Relaxed surfaces of Li3Mo2N4 (R-3m)

Miller indices refer to the conventional cell with roughly a = 2.9 Å, c = 32.7 Å. A slab's termination, or an adsorbate's site, needn't be the most stable one. Unless it was free, the lattice is the bulk crystal's, which may come from another functional.

A (0001) slab (Li3Mo2N4), relaxed in r2SCAN:
9
Lattice="2.9334 0 0 -1.4667 2.5404 0 0 0 24.0168" pbc="T T F"
Li 0 0 7.254
N 1.467 0.847 8.14
Mo 0 1.694 9.435
N 1.467 0.847 10.607
Li 0 0 12.008
N 0 1.694 13.41
Mo 1.467 0.847 14.582
N 0 1.694 15.876
Li 0 0 16.763
